Relaxed point defects in Rh7B3 (P63mc)

Each is one defect in a periodic cell, named by the atoms that it adds and removes. Nearby atoms may have rearranged, and its site needn't be the most stable one. Unless it was free, the lattice is the bulk crystal's, which may come from another functional.

One interstitial H atom (B18HRh42), relaxed in r2SCAN with the lattice free:
61
Lattice="3.7316 -6.4633 -4.8232 -7.4632 0 -4.8232 0 0 -14.4697" pbc="T T T"
Rh -2.298 -5.639 -20.962
B -3.73 -4.001 -20.466
Rh 0.008 -5.903 -19.262
Rh -1.369 -3.51 -19.265
Rh -3.726 -4.879 -18.578
Rh -6.082 -0.795 -18.6
B -1.612 -5.242 -18.074
B 1.614 -5.236 -18.072
Rh -0.002 -4.308 -16.897
Rh -5.094 -2.95 -16.853
Rh -2.352 -2.947 -16.854
Rh -3.719 -0.573 -16.856
H -7.458 -0.001 -16.831
Rh -2.351 -5.67 -16.175
Rh 0.004 -1.588 -16.183
Rh 2.307 -5.639 -16.139
B -3.724 -4.024 -15.662
B -2.106 -1.221 -15.657
B -5.323 -1.23 -15.643
Rh -3.724 -2.161 -14.478
Rh -0.001 -5.9 -14.441
Rh -1.366 -3.519 -14.445
Rh 1.382 -3.511 -14.439
Rh -3.727 -4.882 -13.771
Rh -6.086 -0.795 -13.755
Rh -1.371 -0.797 -13.777
B 1.62 -5.245 -13.251
B -1.617 -5.241 -13.249
B 0.002 -2.453 -13.249
Rh 0.006 -4.317 -12.074
Rh -5.099 -2.951 -12.031
Rh -2.36 -2.954 -12.033
Rh -3.731 -0.575 -12.03
Rh -2.353 -5.672 -11.36
Rh 2.36 -5.67 -11.352
Rh 0.005 -1.652 -11.316
B -3.728 -4.027 -10.834
B -5.346 -1.224 -10.838
B -2.127 -1.236 -10.82
Rh -3.733 -2.156 -9.655
Rh 0.005 -5.893 -9.621
Rh -1.376 -3.517 -9.616
Rh 1.384 -3.521 -9.618
Rh -3.728 -4.876 -8.953
Rh -6.087 -0.792 -8.948
Rh -1.369 -0.793 -8.931
B -1.602 -5.241 -8.426
B 1.621 -5.249 -8.425
B 0.006 -2.444 -8.427
Rh 0.01 -4.306 -7.251
Rh -5.102 -2.941 -7.209
Rh -2.356 -2.942 -7.207
Rh -3.73 -0.569 -7.208
Rh 2.363 -5.671 -6.536
Rh 0.005 -1.59 -6.529
B -5.347 -1.22 -6.011
B -2.11 -1.219 -6.015
Rh 1.376 -3.519 -4.798
Rh -3.724 -2.15 -4.832
Rh -1.366 -0.793 -4.125
B 0.01 -2.441 -3.602

One interstitial F atom (B24FRh56), relaxed in r2SCAN with the lattice free:
81
Lattice="-3.7484 6.4923 4.8225 -11.2424 -6.4908 0.0002 29.9815 -0.003 -0.0005" pbc="T T T"
Rh 14.908 -5.96 0.032
Rh 7.495 -5.896 0.039
Rh -1.451 -3.589 0.032
Rh 1.435 -3.625 0.041
Rh -6.127 -3.54 0.005
Rh 6.141 -3.55 0.039
Rh 8.886 -3.529 0.037
Rh 16.32 -3.442 0.04
Rh 3.766 -2.174 0.001
Rh 18.741 -2.149 0.001
Rh -7.401 -5.955 0.07
Rh 21.126 -3.438 0.07
Rh 3.763 -4.901 0.607
Rh -1.371 -0.794 0.636
Rh 13.581 -0.818 0.587
Rh 16.378 -0.789 0.606
Rh -3.752 -4.93 0.698
Rh 11.24 -4.894 0.698
Rh 18.749 -4.891 0.668
Rh 1.395 -0.797 0.668
Rh 6.135 -0.791 0.74
Rh 8.881 -0.808 0.698
Rh 21.124 -0.789 0.739
Rh 23.838 -0.792 0.698
B 0.007 -2.479 1.12
B 27.84 1.239 1.12
B 7.504 -2.447 1.218
B 2.158 1.243 1.156
B 9.613 1.17 1.216
B 20.374 1.224 1.218
B 24.561 1.242 1.216
B -7.441 -2.453 1.266
B 14.924 -2.417 1.262
B 12.868 1.144 1.262
B 17.119 1.225 1.274
B 5.4 1.269 1.266
Rh 26.232 2.084 2.336
Rh 11.178 2.196 2.336
Rh -5.163 -2.984 2.43
Rh -2.42 -2.965 2.428
Rh 2.383 -2.969 2.429
Rh 5.137 -2.979 2.442
Rh 12.649 -2.957 2.411
Rh -12.62 -2.946 2.429
Rh 9.91 -2.938 2.448
Rh -3.776 -0.618 2.428
Rh 11.263 -0.556 2.411
Rh 18.73 -0.56 2.441
Rh 3.728 2.15 2.406
Rh 18.815 2.204 2.374
Rh -9.88 -2.932 2.47
Rh 3.766 -0.603 2.47
F 15.002 0.003 2.523
Rh -0.01 -1.595 3.005
Rh -1.384 0.785 3.005
Rh 1.372 0.79 3.022
Rh -7.5 -1.592 3.143
Rh 7.495 -1.588 3.122
Rh -6.126 0.789 3.112
Rh 6.116 0.788 3.143
Rh 8.865 0.787 3.111
Rh 21.113 0.787 3.122
Rh 15.01 -1.955 3.366
Rh 13.311 0.988 3.366
Rh 16.691 0.977 3.394
B 12.8 -1.269 3.638
B -5.378 -1.24 3.63
B -2.115 -1.224 3.568
B 2.093 -1.226 3.597
B 9.626 -1.211 3.632
B -0.012 2.421 3.597
B 7.482 2.449 3.63
B 22.506 2.444 3.632
B -12.798 -1.269 3.656
B -9.622 -1.209 3.664
B 5.386 -1.241 3.663
B 14.989 2.529 3.656
Rh -3.755 0.575 4.807
Rh 9.865 2.947 4.807
Rh 7.479 4.315 4.788
Rh 22.469 4.313 4.807

One interstitial C atom (B24CRh56), relaxed in r2SCAN with the lattice free:
81
Lattice="-3.7237 6.4489 4.8815 -11.1722 -6.4503 0.0007 29.7912 0.0022 -0.0016" pbc="T T T"
Rh -7.452 -5.888 0.045
Rh 0.01 -5.858 0.017
Rh 1.389 -3.506 0.045
Rh 8.786 -3.527 0.017
Rh 13.552 -3.511 0.016
Rh 16.278 -3.493 0.045
Rh 20.966 -3.508 0.044
Rh -3.724 -2.151 0.019
Rh 3.725 -2.149 0.016
Rh 18.621 -2.148 0.015
Rh 7.436 -5.895 0.051
Rh 14.9 -5.859 0.062
Rh -6.099 -3.522 0.063
Rh -1.349 -3.516 0.062
Rh 6.06 -3.512 0.051
Rh 3.713 -4.88 0.719
Rh 18.635 -4.862 0.712
Rh 11.16 -4.845 0.651
Rh 1.382 -0.78 0.713
Rh 6.089 -0.808 0.719
Rh 8.832 -0.812 0.651
Rh 13.511 -0.799 0.655
Rh 16.25 -0.794 0.718
Rh 20.964 -0.772 0.718
Rh -3.719 -4.893 0.763
Rh -1.352 -0.781 0.757
Rh 23.695 -0.773 0.762
B 0.029 -2.432 1.249
B 27.7 1.242 1.247
B -7.472 -2.438 1.258
B 7.468 -2.442 1.26
B 14.871 -2.429 1.256
B 2.11 1.217 1.263
B 5.326 1.197 1.257
B 9.588 1.179 1.253
B 12.78 1.194 1.256
B 16.988 1.209 1.251
B 20.239 1.24 1.259
B 24.434 1.265 1.253
C 11.163 -2.155 1.515
Rh -5.136 -2.966 2.43
Rh -2.316 -2.96 2.428
Rh -3.721 -0.526 2.428
Rh 3.713 2.143 2.446
Rh 18.59 2.133 2.435
Rh -3.698 2.155 2.445
Rh 11.19 2.169 2.444
Rh 5.084 -2.95 2.49
Rh 9.753 -2.969 2.528
Rh 12.581 -2.956 2.528
Rh -12.531 -2.939 2.488
Rh -9.801 -2.936 2.486
Rh 2.362 -2.934 2.487
Rh 3.73 -0.57 2.486
Rh 18.607 -0.571 2.489
Rh 11.178 -0.526 2.528
Rh 0.034 -1.578 3.147
Rh -6.095 0.81 3.145
Rh -1.349 0.817 3.147
Rh 8.827 0.765 3.144
Rh -7.481 -1.588 3.152
Rh 7.438 -1.592 3.16
Rh 14.903 -1.577 3.156
Rh 1.388 0.801 3.167
Rh 6.056 0.764 3.152
Rh 13.533 0.795 3.156
Rh 16.263 0.79 3.158
Rh 20.96 0.788 3.159
B -5.395 -1.182 3.57
B -2.053 -1.186 3.579
B 7.452 2.368 3.569
B -12.792 -1.227 3.705
B -9.578 -1.205 3.713
B 2.132 -1.209 3.719
B 5.34 -1.243 3.712
B 0.019 2.449 3.719
B 14.887 2.435 3.703
B 9.521 -1.217 3.794
B 12.819 -1.199 3.787
B 22.326 2.405 3.793
Rh 7.444 4.297 4.55

One interstitial N atom (B24NRh56), relaxed in r2SCAN with the lattice free:
81
Lattice="-3.7267 6.4546 4.8751 -11.1825 -6.4562 0.0002 29.8183 0.0031 -0.0004" pbc="T T T"
Rh 16.32 -3.49 0.005
Rh -3.753 -2.159 0.011
Rh 11.165 -2.174 0.01
Rh 3.76 -2.135 0.007
Rh 18.648 -2.146 0.013
Rh -7.437 -5.885 0.058
Rh -0.011 -5.932 0.096
Rh 7.447 -5.888 0.053
Rh -6.096 -3.516 0.052
Rh -1.414 -3.502 0.096
Rh 1.422 -3.485 0.098
Rh 6.096 -3.501 0.058
Rh 8.818 -3.523 0.051
Rh 20.989 -3.519 0.052
Rh -3.733 -4.877 0.718
Rh 3.737 -4.863 0.724
Rh 11.145 -4.875 0.715
Rh 18.674 -4.864 0.726
Rh -1.353 -0.824 0.709
Rh 1.386 -0.79 0.724
Rh 6.088 -0.791 0.728
Rh 8.821 -0.797 0.717
Rh 13.522 -0.763 0.709
Rh 16.307 -0.764 0.726
Rh 20.975 -0.802 0.731
Rh 23.716 -0.823 0.715
B 14.903 -2.37 1.135
B 24.422 1.188 1.143
B 27.764 1.179 1.135
B -7.475 -2.455 1.28
B 7.47 -2.435 1.268
B 2.136 1.198 1.276
B 5.355 1.228 1.268
B 17.017 1.248 1.276
B 20.23 1.208 1.28
B 0.022 -2.393 1.373
B 9.52 1.19 1.367
B 12.85 1.213 1.373
Rh 26.099 2.156 2.15
Rh 11.183 2.15 2.447
Rh 9.801 -2.959 2.488
Rh -12.529 -2.933 2.474
Rh -9.796 -2.945 2.497
Rh -5.116 -2.947 2.488
Rh -2.377 -2.94 2.504
Rh 2.379 -2.932 2.506
Rh 5.107 -2.942 2.489
Rh 12.538 -2.945 2.467
Rh -3.735 -0.585 2.467
Rh 3.735 -0.565 2.489
Rh 11.177 -0.591 2.504
Rh 18.646 -0.557 2.496
Rh 3.729 2.149 2.458
Rh 18.637 2.152 2.458
Rh 14.922 -1.567 3.079
Rh -6.098 0.78 3.081
Rh -1.35 0.792 3.079
Rh -7.45 -1.582 3.164
Rh 0.005 -1.568 3.222
Rh 7.44 -1.59 3.159
Rh 1.373 0.805 3.169
Rh 6.072 0.78 3.159
Rh 8.806 0.778 3.212
Rh 13.556 0.785 3.222
Rh 16.295 0.784 3.169
Rh 20.999 0.793 3.164
B 12.815 -1.262 3.692
B -12.801 -1.239 3.702
B -9.551 -1.214 3.696
B -5.337 -1.2 3.695
B -2.139 -1.186 3.693
B 2.131 -1.201 3.704
B 5.345 -1.22 3.705
B 9.55 -1.245 3.691
B -0.015 2.441 3.702
B 7.426 2.434 3.691
B 14.937 2.443 3.704
B 22.387 2.431 3.695
N -3.718 2.154 3.997
Rh 11.181 0.535 4.874
Rh 9.782 2.956 4.874

One interstitial O atom (B24ORh56), relaxed in r2SCAN with the lattice free:
81
Lattice="-3.7332 6.4856 -4.8248 -11.24 -6.508 0.0012 15.0091 25.9932 0.0091" pbc="T T T"
Rh -12.664 2.905 -4.795
Rh -9.885 2.932 -4.779
Rh -7.459 4.31 -4.811
Rh -7.495 7.089 -4.77
Rh -6.1 9.438 -4.778
Rh -8.853 9.508 -4.784
Rh -3.723 13.533 -4.799
Rh -5.096 15.92 -4.801
Rh -2.327 15.909 -4.805
Rh 0.065 20.069 -4.777
Rh -1.318 22.443 -4.778
Rh 1.42 22.452 -4.787
Rh 3.781 26.542 -4.793
Rh -5.112 5.695 -4.107
Rh -3.731 8.055 -4.096
Rh -6.086 12.194 -4.116
Rh -1.385 12.16 -4.084
Rh 0.032 14.576 -4.095
Rh -2.309 18.652 -4.131
Rh 2.435 18.708 -4.106
Rh 3.777 21.08 -4.113
Rh 1.412 25.169 -4.102
Rh 6.152 25.188 -4.132
Rh 7.511 27.553 -4.127
Rh -9.882 5.722 -3.788
B 7.535 23.528 -3.669
B 9.64 27.19 -3.667
B -9.607 1.202 -3.605
B -5.862 7.708 -3.597
B -1.606 7.687 -3.593
B -0.041 10.487 -3.579
B -2.099 14.184 -3.594
B 2.149 14.297 -3.554
B 3.791 17.048 -3.587
B 1.669 20.73 -3.567
B 5.892 20.706 -3.577
B 11.284 30.034 -3.566
Rh 7.516 21.625 -2.453
Rh -12.649 -2.985 -2.369
Rh -11.255 -0.61 -2.397
Rh -8.857 3.51 -2.384
Rh -6.08 3.63 -2.415
Rh -7.463 5.956 -2.354
Rh 0.008 8.637 -2.432
Rh -5.098 10.028 -2.375
Rh -2.359 10.013 -2.373
Rh -3.739 12.405 -2.372
Rh 3.787 15.173 -2.403
Rh -1.321 16.422 -2.408
Rh 1.418 16.515 -2.354
Rh 0.138 18.917 -2.398
Rh 5.069 22.941 -2.419
Rh 11.279 28.164 -2.424
Rh -8.896 0.789 -1.702
Rh -6.104 1.146 -1.732
Rh -3.731 4.926 -1.693
Rh -5.105 7.301 -1.703
Rh -2.354 7.293 -1.697
Rh 0.002 11.347 -1.651
Rh -1.352 13.752 -1.696
Rh 3.782 17.891 -1.697
Rh 2.409 20.281 -1.675
Rh 5.14 20.263 -1.682
Rh 7.205 24.196 -1.724
Rh 1.428 13.808 -1.63
B 9.903 24.605 -1.289
B -9.707 -1.221 -1.163
B -7.543 2.503 -1.152
B -1.627 5.265 -1.189
B -3.733 8.939 -1.18
B -2.122 11.749 -1.185
B 2.127 11.764 -1.219
B 0.031 15.433 -1.169
B 1.689 18.238 -1.159
B 5.893 18.26 -1.169
B -11.261 -4.06 -1.149
B -5.852 5.29 -1.143
O -6.258 -0.728 -1
Rh -0.019 4.317 -0.002
Rh 3.76 10.848 -0.009
Rh 7.518 17.318 -0.004
